Relaxed structures: Pnnm Zr2Se(100) on Fm-3m CaO(100)

2 cells of Zr2Se(100) on 10 of CaO(100), with [001] along [01-3]; the film is strained by +4.7% and −4.2% in the plane and −0.3% along its normal. The learned potential PET-MAD placed the film on the substrate, for up to three pairs of terminations. DFT then relaxed up to 6 Å on each side of the interface, with the rest of the substrate held and the rest of the film rigid, and the same atoms of each slab alone.

The interface (80 Ca, 80 O, 24 Se and 48 Zr atoms), relaxed in r2SCAN+rVV10:
232
Lattice="3.3892 6.7783 0 -13.5567 6.7783 0 0 0 44.8" pbc="T T F"
Ca -1.694 1.692 6.615
O -3.39 3.386 6.646
O -0.001 3.386 6.646
Ca -8.472 5.081 6.615
Ca -5.083 5.081 6.615
Ca -1.694 5.081 6.615
Ca 1.696 5.081 6.615
O -10.168 6.775 6.646
O -6.779 6.775 6.646
O -3.39 6.775 6.646
O -0.001 6.775 6.646
O 3.389 6.775 6.646
Ca -11.861 8.47 6.615
Ca -8.472 8.47 6.615
Ca -5.083 8.47 6.615
Ca -1.694 8.47 6.615
O -10.168 10.165 6.646
O -6.779 10.165 6.646
O -3.39 10.165 6.646
Ca -8.472 11.859 6.615
Ca 0.001 -0.001 8.981
O -1.695 1.694 8.991
Ca -6.778 3.388 8.981
Ca -3.389 3.388 8.981
Ca 0.001 3.388 8.981
O -8.474 5.084 8.991
O -5.085 5.084 8.991
O -1.695 5.084 8.991
O 1.694 5.084 8.991
Ca -10.167 6.777 8.981
Ca -6.778 6.777 8.981
Ca -3.388 6.777 8.981
Ca 0.001 6.777 8.981
O -11.863 8.473 8.991
O -8.474 8.473 8.991
O -5.085 8.473 8.991
O -1.695 8.473 8.991
Ca -10.167 10.166 8.981
Ca -6.778 10.166 8.981
O -8.474 11.862 8.991
O 0 0 11.373
Ca -1.695 1.695 11.373
O -6.778 3.389 11.373
O -3.389 3.389 11.373
O 0 3.389 11.373
Ca -8.473 5.084 11.373
Ca -5.084 5.084 11.373
Ca -1.695 5.084 11.373
Ca 1.695 5.084 11.373
O -10.168 6.778 11.373
O -6.778 6.778 11.373
O -3.389 6.778 11.373
O 0 6.778 11.373
Ca -11.862 8.473 11.373
Ca -8.473 8.473 11.373
Ca -5.084 8.473 11.373
Ca -1.695 8.473 11.373
O -10.168 10.168 11.373
O -6.778 10.168 11.373
Ca -8.473 11.862 11.373
Ca 0 0 13.77
O -1.695 1.695 13.77
Ca -6.778 3.389 13.77
Ca -3.389 3.389 13.77
Ca 0 3.389 13.77
O -8.473 5.084 13.77
O -5.084 5.084 13.77
O -1.695 5.084 13.77
O 1.695 5.084 13.77
Ca -10.168 6.778 13.77
Ca -6.778 6.778 13.77
Ca -3.389 6.778 13.77
Ca 0 6.778 13.77
O -11.862 8.473 13.77
O -8.473 8.473 13.77
O -5.084 8.473 13.77
O -1.695 8.473 13.77
Ca -10.168 10.168 13.77
Ca -6.778 10.168 13.77
O -8.473 11.862 13.77
O 0 0 16.166
Ca -1.695 1.695 16.166
O -6.778 3.389 16.166
O -3.389 3.389 16.166
O 0 3.389 16.166
Ca -8.473 5.084 16.166
Ca -5.084 5.084 16.166
Ca -1.695 5.084 16.166
Ca 1.695 5.084 16.166
O -10.168 6.778 16.166
O -6.778 6.778 16.166
O -3.389 6.778 16.166
O 0 6.778 16.166
Ca -11.862 8.473 16.166
Ca -8.473 8.473 16.166
Ca -5.084 8.473 16.166
Ca -1.695 8.473 16.166
O -10.168 10.168 16.166
O -6.778 10.168 16.166
Ca -8.473 11.862 16.166
Ca 0 0 18.563
O -1.695 1.695 18.563
Ca -6.778 3.389 18.563
Ca -3.389 3.389 18.563
Ca 0 3.389 18.563
O -8.473 5.084 18.563
O -5.084 5.084 18.563
O -1.695 5.084 18.563
O 1.695 5.084 18.563
Ca -10.168 6.778 18.563
Ca -6.778 6.778 18.563
Ca -3.389 6.778 18.563
Ca 0 6.778 18.563
O -11.862 8.473 18.563
O -8.473 8.473 18.563
O -5.084 8.473 18.563
O -1.695 8.473 18.563
Ca -10.168 10.168 18.563
Ca -6.778 10.168 18.563
O -8.473 11.862 18.563
Ca -1.725 1.692 20.886
Ca -1.735 5.097 20.877
Ca 1.727 5.084 20.885
O -10.165 6.774 20.925
Ca -11.821 8.439 20.907
Ca -8.448 8.465 20.949
O -10.163 10.17 20.917
Ca -8.441 11.847 20.937
O -0.057 0.054 20.959
O -6.768 3.399 20.971
O -0.094 3.385 20.966
Ca -8.459 5.084 20.973
Ca -5.096 5.115 21.019
O -6.763 6.786 20.97
O -3.347 6.752 20.999
O -0.031 6.782 20.984
Ca -5.087 8.491 20.991
Ca -1.757 8.497 21.017
O -6.774 10.177 20.956
O -3.321 3.386 21.091
O 1.676 5.063 23.059
O -11.849 8.446 23.139
Ca 0.222 3.362 23.244
O -8.468 8.493 23.237
O -8.5 11.893 23.216
O -8.484 5.112 23.282
O -5.058 5.131 23.294
Ca -0.059 6.729 23.319
Ca -10.152 6.789 23.349
O -5.117 8.532 23.293
O -1.736 8.453 23.311
Ca -10.104 10.147 23.316
Ca -10.109 13.468 23.343
Ca -6.819 6.82 23.428
Ca -6.797 10.195 23.403
Ca -6.853 3.471 23.515
Ca -3.587 3.391 23.553
Ca -3.56 6.962 23.651
O -2.04 1.568 24.063
O -1.378 4.919 24.163
Se 1.948 5.462 25.833
Se 0.427 2.188 25.872
Zr -2.146 1.328 26.148
Zr -0.817 4.739 26.102
Se -10.068 7.302 26.416
Se -8.372 10.667 26.401
Zr -12.68 6.479 27.115
Zr -5.141 2.64 27.247
Zr -10.961 9.898 27.164
Zr -3.537 6.101 27.428
Zr -6.466 5.394 27.636
Zr -4.728 8.863 27.607
Se -2.532 3.496 27.848
Zr -9.585 4.942 27.796
Se -0.789 6.902 27.795
Zr -7.885 8.322 27.796
Zr -0.076 2.305 28.534
Zr 1.627 5.71 28.525
Zr -10.638 7.573 29.212
Zr -8.937 10.975 29.212
Se -8.151 6.334 29.706
Se -6.457 9.72 29.699
Zr -2.835 1.554 29.828
Zr -4.293 4.381 29.833
Zr -1.155 4.955 29.829
Zr -2.575 7.79 29.825
Zr -7.24 3.747 30.216
Zr -5.537 7.141 30.193
Zr -13.261 6.775 30.771
Zr -11.573 10.166 30.754
Se -0.593 2.557 31.179
Zr -10.192 5.237 31.242
Se 1.101 5.947 31.174
Zr -8.497 8.626 31.242
Se -5.058 2.666 31.872
Se -3.363 6.055 31.872
Se -10.985 7.749 32.003
Se -9.291 11.139 32.003
Zr -2.57 3.543 32.632
Zr -0.875 6.932 32.632
Se -8.233 4.253 32.753
Se -6.538 7.643 32.753
Zr -5.642 5.075 33.179
Zr -3.947 8.464 33.179
Zr 0.392 2.063 33.651
Zr 2.087 5.452 33.651
Zr -11.893 6.085 33.996
Zr -8.777 6.646 34.04
Zr -10.198 9.474 33.996
Zr -7.082 10.035 34.04
Se -2.209 1.245 34.158
Se -0.515 4.635 34.158
Zr -4.702 2.49 34.71
Zr -3.008 5.879 34.71
Zr -7.624 3.953 35.418
Zr -5.93 7.342 35.418
Zr -1.959 3.24 36.011
Zr -0.264 6.629 36.011
Se -10.146 5.212 36.061
Se -8.452 8.601 36.061
Zr -0.506 0.392 36.193
Zr 1.189 3.781 36.193
Zr -11.108 7.807 36.387
Zr -9.414 11.196 36.387
Zr -4.97 4.74 36.951
Zr -3.275 8.13 36.951
Zr -7.95 6.231 37.326
Zr -6.255 9.62 37.326
Se -4.035 2.157 37.468
Se -2.341 5.546 37.468
Se -7.24 3.759 38.253
Se -5.545 7.149 38.253

The strained slab of Pnnm Zr2Se(100) alone (24 Se and 48 Zr atoms), relaxed in r2SCAN+rVV10:
72
Lattice="3.3892 6.7783 0 -13.5567 6.7783 0 0 0 25.92" pbc="T T F"
Se 0.28 2.137 6.654
Se 1.975 5.527 6.654
Se -10.063 7.31 7.393
Se -8.369 10.699 7.393
Zr -2.142 1.23 7.594
Zr -0.448 4.62 7.594
Zr -12.671 6.495 7.969
Zr -10.977 9.884 7.969
Zr -5.201 2.759 8.447
Zr -3.505 6.148 8.447
Zr -6.483 5.52 8.683
Zr -4.788 8.908 8.684
Zr -9.642 4.981 8.82
Zr -7.948 8.371 8.821
Se -2.561 3.558 8.935
Se -0.866 6.947 8.935
Zr -0.066 2.312 9.49
Zr 1.628 5.701 9.49
Zr -10.688 7.623 10.19
Zr -8.993 11.012 10.19
Se -8.213 6.385 10.732
Se -6.518 9.774 10.732
Zr -2.89 1.604 10.901
Zr -4.34 4.447 10.889
Zr -1.196 4.994 10.901
Zr -2.646 7.836 10.889
Zr -7.294 3.806 11.23
Zr -5.599 7.196 11.231
Zr -13.332 6.825 11.737
Zr -11.638 10.215 11.737
Se -0.647 2.601 12.17
Se 1.047 5.991 12.17
Zr -10.253 5.288 12.26
Zr -8.559 8.677 12.26
Se -5.12 2.717 12.889
Se -3.425 6.106 12.889
Se -11.047 7.801 13.021
Se -9.352 11.19 13.021
Zr -2.631 3.594 13.649
Zr -0.937 6.983 13.649
Se -8.295 4.305 13.771
Se -6.6 7.694 13.771
Zr -5.703 5.126 14.197
Zr -4.009 8.515 14.197
Zr 0.331 2.115 14.668
Zr 2.025 5.504 14.668
Zr -11.955 6.136 15.014
Zr -10.26 9.525 15.014
Zr -8.838 6.697 15.057
Zr -7.144 10.086 15.057
Se -2.271 1.297 15.176
Se -0.577 4.686 15.176
Zr -4.764 2.541 15.728
Zr -3.07 5.93 15.728
Zr -7.686 4.004 16.436
Zr -5.991 7.394 16.436
Zr -2.02 3.291 17.029
Zr -0.326 6.681 17.029
Se -10.208 5.263 17.078
Se -8.514 8.652 17.078
Zr -0.568 0.443 17.211
Zr 1.127 3.832 17.211
Zr -11.17 7.859 17.404
Zr -9.475 11.248 17.404
Zr -5.032 4.792 17.969
Zr -3.337 8.181 17.969
Zr -8.012 6.282 18.343
Zr -6.317 9.671 18.343
Se -4.097 2.209 18.486
Se -2.403 5.598 18.486
Se -7.302 3.81 19.271
Se -5.607 7.2 19.271
